Relaxed structures: Pm-3m YZn(110) on Pm-3m BaNbO3(110)

4 cells of YZn(110) on 3 of BaNbO3(110), with [001] along [1-11]; the film is strained by −0.4% and −0.4% in the plane and +0.4% along its normal. The learned potential PET-MAD placed the film on the substrate, for up to three pairs of terminations. DFT then relaxed up to 6 Å on each side of the interface, with the rest of the substrate held and the rest of the film rigid, and the same atoms of each slab alone.

The interface (12 Ba, 12 Nb, 36 O, 20 Y and 20 Zn atoms), relaxed in r2SCAN+rVV10:
100
Lattice="4.0871 5.78 0 -8.1741 5.78 0 0 0 36" pbc="T T F"
O -2.042 1.558 6.525
O -6.129 7.338 6.525
O -2.042 7.338 6.525
Ba -4.087 2.951 7.6
Ba 0 2.951 7.6
Ba -4.087 8.731 7.6
Nb -6.133 5.96 7.725
Nb -2.046 5.96 7.725
Nb 2.041 5.96 7.725
O -4.084 5.768 7.76
O 0.003 5.768 7.76
O -4.084 11.548 7.76
O -2.044 4.267 9.126
O 2.043 4.267 9.126
O -2.044 10.047 9.126
O -6.13 7.141 9.294
O -2.043 7.141 9.294
O 2.044 7.141 9.294
Nb -2.042 2.888 10.618
O 0 2.889 10.617
Ba -4.09 5.751 10.615
Ba -0.003 5.751 10.615
Nb -6.129 8.668 10.618
O -4.087 8.669 10.617
Nb -2.042 8.668 10.618
O 0 8.669 10.617
Ba -4.09 11.531 10.615
O -2.044 1.445 12.079
O -6.131 4.335 12.079
O -2.043 4.335 12.079
O 2.043 4.335 12.079
O -6.131 7.225 12.079
O -2.044 7.225 12.079
Ba 0.015 8.654 13.44
O -0.006 0.023 13.511
Nb 2.046 5.747 13.544
Nb -6.142 5.789 13.515
O -4.099 5.77 13.519
Nb -2.037 5.766 13.487
O 0.012 5.804 13.502
Ba -4.141 8.671 13.534
Ba 0.036 2.871 13.584
O 2.033 4.268 14.844
O -1.983 4.296 14.939
O -2.121 10.084 14.928
O -2.082 7.189 14.966
O 2.08 7.156 15.057
O -6.129 7.186 15.159
Ba -4.057 5.785 16.244
O -0.005 8.608 16.175
Nb -1.961 8.662 16.299
Nb -2.136 2.895 16.407
Ba -0.012 5.739 16.372
Ba -4.075 11.497 16.437
O -4.031 8.663 16.624
O -0.064 2.845 16.697
Nb -6.112 8.599 16.732
O 2.006 4.593 17.479
O -2.321 4.154 17.936
O -1.732 9.744 17.947
Y -3.256 8.403 19.02
Y -0.661 2.681 19.059
Zn -6.025 7.399 19.19
Y -4.247 4.627 19.364
Zn -1.456 5.942 19.44
Zn 0.686 7.461 19.453
Y 1.9 4.825 19.575
Zn -7.603 5.538 19.867
Zn -3.111 6.601 21.606
Zn -1.058 0.871 21.835
Zn -1.423 9.089 21.783
Zn 0.6 3.276 21.933
Y -0.145 6.294 21.983
Y -6.094 6.386 22.034
Y -2.407 3.563 22.081
Y -4.381 9.399 22.098
Y -0.233 2.015 24.543
Y -4.32 4.905 24.543
Zn -1.255 4.905 24.543
Y 1.811 4.905 24.543
Zn -5.342 7.795 24.543
Y -2.276 7.795 24.543
Zn 0.789 7.795 24.543
Zn -3.298 10.685 24.543
Y -2.273 3.462 27.039
Y -6.36 6.352 27.039
Y -0.229 6.352 27.039
Y -4.316 9.242 27.039
Zn 0.796 3.461 27.096
Zn -3.292 6.351 27.096
Zn 2.839 6.351 27.096
Zn -1.248 9.241 27.096
Zn -1.248 4.899 29.486
Zn -5.335 7.789 29.486
Zn 0.795 7.789 29.486
Zn -3.292 10.679 29.486
Y -0.229 2.01 29.551
Y -4.316 4.9 29.551
Y 1.815 4.9 29.551
Y -2.273 7.79 29.551

The strained slab of Pm-3m YZn(110) alone (20 Y and 20 Zn atoms), relaxed in r2SCAN+rVV10:
40
Lattice="4.0871 5.78 0 -8.1741 5.78 0 0 0 23.04" pbc="T T F"
Y -0.244 2.038 6.511
Y -4.322 4.922 6.511
Y 1.807 4.922 6.512
Y -2.286 7.817 6.511
Zn -1.258 4.929 6.559
Zn -5.352 7.809 6.558
Zn 0.779 7.809 6.559
Zn -3.301 10.709 6.558
Y -2.284 3.48 9.009
Zn 0.781 3.479 8.968
Y -6.37 6.369 8.999
Zn -3.304 6.371 8.967
Y -0.24 6.369 9
Zn 2.826 6.37 8.967
Y -4.328 9.26 9.007
Zn -1.263 9.259 8.967
Y -0.24 2.035 11.525
Y -4.328 4.925 11.525
Zn -1.262 4.925 11.525
Y 1.803 4.925 11.525
Zn -5.349 7.815 11.525
Y -2.284 7.815 11.525
Zn 0.781 7.815 11.525
Zn -3.306 10.705 11.525
Y -2.281 3.481 14.022
Y -6.368 6.371 14.022
Y -0.237 6.371 14.022
Y -4.324 9.261 14.022
Zn 0.788 3.481 14.079
Zn -3.299 6.371 14.079
Zn 2.831 6.371 14.079
Zn -1.256 9.261 14.079
Y -0.237 2.029 16.534
Y -4.324 4.919 16.534
Zn -1.256 4.919 16.469
Y 1.807 4.919 16.534
Zn -5.343 7.809 16.469
Y -2.28 7.809 16.534
Zn 0.788 7.809 16.469
Zn -3.299 10.699 16.469
